Relaxed structures: I4/mmm ZrH2(101) on P63mc CdSe(10-10)

12 cells of ZrH2(101) on 4 of CdSe(10-10), with [010] along [0001]; the film is strained by +1.9% and +0.5% in the plane and −0.9% along its normal. The learned potential PET-MAD placed the film on the substrate, for up to three pairs of terminations. DFT then relaxed up to 6 Å on each side of the interface, with the rest of the substrate held and the rest of the film rigid, and the same atoms of each slab alone.

The interface (48 Cd, 96 H, 48 Se and 48 Zr atoms), relaxed in r2SCAN+rVV10:
240
Lattice="0 7.0487 0 -17.3138 0 0 0 0 46.08" pbc="T T F"
Se -15.15 4.154 7.112
Se -10.822 4.154 7.112
Se -6.494 4.154 7.112
Se -2.165 4.154 7.112
Cd -15.146 6.536 7.949
Cd -10.818 6.536 7.949
Cd -6.49 6.536 7.949
Cd -2.161 6.536 7.949
Cd -12.985 3.524 8.46
Cd -8.657 3.524 8.46
Cd -4.328 3.524 8.46
Cd 0 3.524 8.46
Se -12.984 0.805 8.58
Se -8.656 0.805 8.58
Se -4.327 0.805 8.58
Se 0.001 0.805 8.58
Se -12.986 4.354 11.014
Se -8.658 4.354 11.014
Se -4.329 4.354 11.014
Se -0.001 4.354 11.014
Cd -12.985 7.003 11.099
Cd -8.656 7.003 11.099
Cd -4.328 7.003 11.099
Cd 0.001 7.003 11.099
Se -15.15 0.87 12.292
Se -10.821 0.87 12.292
Se -6.493 0.87 12.292
Se -2.164 0.87 12.292
Cd -15.15 3.523 12.292
Cd -10.821 3.523 12.292
Cd -6.493 3.523 12.292
Cd -2.164 3.523 12.292
Se -15.15 4.394 14.791
Se -10.821 4.394 14.791
Se -6.493 4.394 14.791
Se -2.164 4.394 14.791
Cd -15.15 7.047 14.791
Cd -10.821 7.047 14.791
Cd -6.493 7.047 14.791
Cd -2.164 7.047 14.791
Se -12.985 0.87 16.04
Se -8.657 0.87 16.04
Se -4.329 0.87 16.04
Se 0 0.87 16.04
Cd -12.985 3.523 16.04
Cd -8.657 3.523 16.04
Cd -4.329 3.523 16.04
Cd 0 3.523 16.04
Se -12.985 4.394 18.539
Se -8.657 4.394 18.539
Se -4.329 4.394 18.539
Se 0 4.394 18.539
Cd -12.985 7.047 18.539
Cd -8.657 7.047 18.539
Cd -4.329 7.047 18.539
Cd 0 7.047 18.539
Se -15.15 0.87 19.789
Se -10.821 0.87 19.789
Se -6.493 0.87 19.789
Se -2.164 0.87 19.789
Cd -15.15 3.523 19.789
Cd -10.821 3.523 19.789
Cd -6.493 3.523 19.789
Cd -2.164 3.523 19.789
Se -15.15 4.394 22.288
Se -10.821 4.394 22.288
Se -6.493 4.394 22.288
Se -2.164 4.394 22.288
Cd -15.15 7.047 22.288
Cd -10.821 7.047 22.288
Cd -6.493 7.047 22.288
Cd -2.164 7.047 22.288
Cd -17.295 3.486 23.358
Cd -8.671 3.479 23.356
Se -4.31 0.835 23.54
Se -8.662 0.888 23.473
Se -0.006 0.883 23.479
Cd -12.972 3.365 23.53
Cd -4.329 3.518 23.611
Se -12.992 0.76 23.754
Se -8.627 4.554 25.731
Se -0.208 4.435 25.774
Cd -0.147 0.001 25.892
Cd -4.341 6.71 25.896
Cd -8.619 0.115 25.959
Se -13.007 4.532 25.987
Se -4.347 4.119 26.203
Se -6.383 0.852 27.045
Cd -13.07 7.006 27.129
Cd -6.833 3.458 27.308
Cd -10.701 4.49 27.332
Cd -15.395 4.566 27.29
Se -2.228 0.428 27.436
Cd -1.99 3.329 27.411
Se -10.334 1.389 27.636
Se -15.913 1.481 27.633
H -8.29 5.014 29.127
H -5.379 3.287 29.239
H -17.029 6.638 29.239
H -8.262 1.41 29.321
H -17 3.272 29.332
H -14.07 4.88 29.303
H -2.615 5.021 29.299
H -5.39 6.666 29.264
H -14.011 1.445 29.387
H -11.278 3.182 29.391
H -11.266 6.598 29.407
Zr -0.631 1.476 29.62
Zr -15.014 6.709 29.643
H -2.6 1.573 29.674
Zr -9.231 3.18 29.707
Zr -12.114 1.373 29.848
Zr -6.315 1.456 29.751
Zr -9.3 6.71 29.776
Zr -15.04 3.122 29.879
Zr -0.612 4.946 29.898
Zr -6.405 4.992 29.947
Zr -3.494 6.808 29.909
Zr -3.537 3.291 30.045
Zr -12.182 4.894 29.962
H -15.965 1.367 30.51
H -10.113 1.444 30.538
H -7.283 3.184 30.512
H -10.125 4.922 30.524
H -15.911 4.97 30.505
H -13.082 6.694 30.532
H -7.295 6.772 30.467
H -1.477 6.783 30.494
H -4.416 1.492 30.553
H -13.051 3.111 30.55
H -1.489 3.188 30.572
H -4.424 5.068 30.575
H -0.421 1.437 31.809
H -9.081 3.175 31.822
H -14.854 6.71 31.816
H -11.966 1.413 31.907
H -6.217 1.437 31.897
H -14.848 3.178 31.925
H -0.403 4.977 31.907
H -9.082 6.716 31.853
H -3.295 6.769 31.945
H -3.285 3.2 32.023
H -11.949 4.934 31.962
H -6.193 4.969 31.959
Zr -15.775 1.401 32.56
Zr -9.998 1.419 32.579
Zr -4.257 1.453 32.644
Zr -12.889 3.172 32.618
Zr -7.103 3.191 32.582
Zr -1.285 3.195 32.601
Zr -9.964 4.942 32.579
Zr -15.737 4.953 32.575
Zr -4.207 4.989 32.646
Zr -12.9 6.707 32.603
Zr -7.128 6.739 32.591
Zr -1.323 6.749 32.595
H -13.773 1.415 33.25
H -8.001 1.443 33.241
H -2.218 1.449 33.241
H -10.86 3.188 33.248
H -16.635 6.7 33.236
H -16.61 3.185 33.253
H -5.111 3.222 33.274
H -13.753 4.942 33.261
H -7.975 4.96 33.26
H -2.183 4.968 33.267
H -10.866 6.7 33.251
H -5.127 6.735 33.264
H -15.46 1.427 34.65
H -9.689 1.427 34.65
H -3.917 1.427 34.65
H -12.574 3.189 34.65
H -6.803 3.189 34.65
H -1.032 3.189 34.65
H -15.46 4.952 34.65
H -9.689 4.952 34.65
H -3.917 4.952 34.65
H -12.574 6.714 34.65
H -6.803 6.714 34.65
H -1.032 6.714 34.65
Zr -13.478 1.427 35.308
Zr -7.706 1.427 35.308
Zr -1.935 1.427 35.308
Zr -16.363 3.189 35.308
Zr -10.592 3.189 35.308
Zr -4.821 3.189 35.308
Zr -13.478 4.951 35.308
Zr -7.706 4.951 35.308
Zr -1.935 4.951 35.308
Zr -16.363 6.713 35.308
Zr -10.592 6.713 35.308
Zr -4.821 6.713 35.308
H -17.254 1.426 36.038
H -11.482 1.426 36.038
H -5.711 1.426 36.038
H -14.368 3.188 36.038
H -8.597 3.188 36.038
H -2.825 3.188 36.038
H -17.254 4.95 36.038
H -11.482 4.95 36.038
H -5.711 4.95 36.038
H -14.368 6.712 36.038
H -8.597 6.712 36.038
H -2.825 6.712 36.038
H -13.213 1.426 37.427
H -7.442 1.426 37.427
H -1.67 1.426 37.427
H -16.099 3.188 37.427
H -10.327 3.188 37.427
H -4.556 3.188 37.427
H -13.213 4.95 37.427
H -7.442 4.95 37.427
H -1.67 4.95 37.427
H -16.099 6.712 37.427
H -10.327 6.712 37.427
H -4.556 6.712 37.427
Zr -16.984 1.426 38.052
Zr -11.213 1.426 38.052
Zr -5.441 1.426 38.052
Zr -14.098 3.188 38.052
Zr -8.327 3.188 38.052
Zr -2.556 3.188 38.052
Zr -16.984 4.95 38.052
Zr -11.213 4.95 38.052
Zr -5.441 4.95 38.052
Zr -14.098 6.712 38.052
Zr -8.327 6.712 38.052
Zr -2.556 6.712 38.052
H -15.039 1.429 38.885
H -9.268 1.429 38.885
H -3.497 1.429 38.885
H -12.154 3.192 38.885
H -6.382 3.192 38.885
H -0.611 3.192 38.885
H -15.039 4.954 38.885
H -9.268 4.954 38.885
H -3.497 4.954 38.885
H -12.154 6.716 38.885
H -6.382 6.716 38.885
H -0.611 6.716 38.885

The strained slab of I4/mmm ZrH2(101) alone (96 H and 48 Zr atoms), relaxed in r2SCAN+rVV10:
144
Lattice="0 7.0487 0 -17.3138 0 0 0 0 23.04" pbc="T T F"
H -14.583 1.121 6.633
H -8.812 1.12 6.633
H -3.041 1.12 6.633
H -11.698 2.883 6.633
H -5.926 2.882 6.633
H -0.155 2.883 6.633
H -14.583 4.645 6.633
H -8.812 4.645 6.633
H -3.041 4.644 6.633
H -11.698 6.407 6.633
H -5.926 6.406 6.633
H -0.155 6.407 6.633
Zr -12.642 1.124 7.469
Zr -6.871 1.123 7.469
Zr -1.099 1.124 7.469
Zr -15.528 2.886 7.469
Zr -9.757 2.886 7.469
Zr -3.985 2.885 7.469
Zr -12.642 4.648 7.469
Zr -6.871 4.647 7.469
Zr -1.099 4.648 7.469
Zr -15.528 6.41 7.469
Zr -9.756 6.41 7.469
Zr -3.985 6.409 7.469
H -16.409 1.119 8.053
H -10.638 1.118 8.053
H -4.867 1.118 8.053
H -13.523 2.881 8.053
H -7.752 2.88 8.053
H -1.981 2.881 8.053
H -16.409 4.643 8.053
H -10.638 4.643 8.053
H -4.867 4.642 8.053
H -13.523 6.405 8.053
H -7.752 6.405 8.053
H -1.981 6.405 8.053
H -12.316 1.107 9.463
H -6.545 1.107 9.463
H -0.773 1.107 9.463
H -15.201 2.869 9.463
H -9.43 2.869 9.463
H -3.659 2.87 9.463
H -12.316 4.631 9.463
H -6.545 4.631 9.463
H -0.773 4.631 9.463
H -15.201 6.393 9.463
H -9.43 6.394 9.463
H -3.659 6.394 9.463
Zr -16.065 1.107 10.161
Zr -10.293 1.107 10.161
Zr -4.522 1.107 10.161
Zr -13.179 2.869 10.161
Zr -7.408 2.869 10.161
Zr -1.637 2.869 10.161
Zr -16.065 4.631 10.161
Zr -10.293 4.631 10.161
Zr -4.522 4.632 10.161
Zr -13.179 6.393 10.161
Zr -7.408 6.393 10.161
Zr -1.637 6.394 10.161
H -14.067 1.11 10.828
H -8.296 1.11 10.828
H -2.524 1.11 10.828
H -16.953 2.872 10.828
H -11.181 2.872 10.828
H -5.41 2.873 10.828
H -14.067 4.634 10.828
H -8.296 4.634 10.828
H -2.524 4.635 10.828
H -16.953 6.396 10.828
H -11.181 6.396 10.828
H -5.41 6.397 10.828
H -15.759 1.13 12.214
H -9.988 1.13 12.214
H -4.217 1.13 12.214
H -12.874 2.892 12.214
H -7.103 2.892 12.214
H -1.331 2.892 12.214
H -15.759 4.654 12.214
H -9.988 4.654 12.214
H -4.217 4.654 12.214
H -12.874 6.417 12.214
H -7.103 6.417 12.214
H -1.331 6.417 12.214
Zr -13.777 1.129 12.872
Zr -8.006 1.129 12.872
Zr -2.235 1.129 12.872
Zr -16.663 2.891 12.872
Zr -10.891 2.891 12.872
Zr -5.12 2.891 12.872
Zr -13.777 4.654 12.872
Zr -8.006 4.654 12.872
Zr -2.235 4.654 12.872
Zr -16.663 6.416 12.872
Zr -10.891 6.416 12.872
Zr -5.12 6.416 12.872
H -11.782 1.129 13.601
H -6.011 1.129 13.601
H -0.239 1.129 13.601
H -14.667 2.891 13.601
H -8.896 2.891 13.601
H -3.125 2.891 13.601
H -11.782 4.653 13.601
H -6.011 4.653 13.601
H -0.239 4.653 13.601
H -14.667 6.415 13.601
H -8.896 6.415 13.601
H -3.125 6.415 13.601
H -13.512 1.129 14.99
H -7.741 1.129 14.99
H -1.97 1.129 14.99
H -16.398 2.891 14.99
H -10.627 2.891 14.99
H -4.856 2.891 14.99
H -13.512 4.653 14.99
H -7.741 4.653 14.99
H -1.97 4.653 14.99
H -16.398 6.415 14.99
H -10.627 6.415 14.99
H -4.856 6.415 14.99
Zr -17.283 1.129 15.615
Zr -11.512 1.129 15.615
Zr -5.741 1.129 15.615
Zr -14.398 2.891 15.615
Zr -8.626 2.891 15.615
Zr -2.855 2.891 15.615
Zr -17.283 4.653 15.615
Zr -11.512 4.653 15.615
Zr -5.741 4.653 15.615
Zr -14.398 6.415 15.615
Zr -8.626 6.415 15.615
Zr -2.855 6.415 15.615
H -15.339 1.132 16.449
H -9.568 1.132 16.449
H -3.796 1.132 16.449
H -12.453 2.894 16.449
H -6.682 2.894 16.449
H -0.911 2.894 16.449
H -15.339 4.657 16.449
H -9.568 4.657 16.449
H -3.796 4.657 16.449
H -12.453 6.419 16.449
H -6.682 6.419 16.449
H -0.911 6.419 16.449
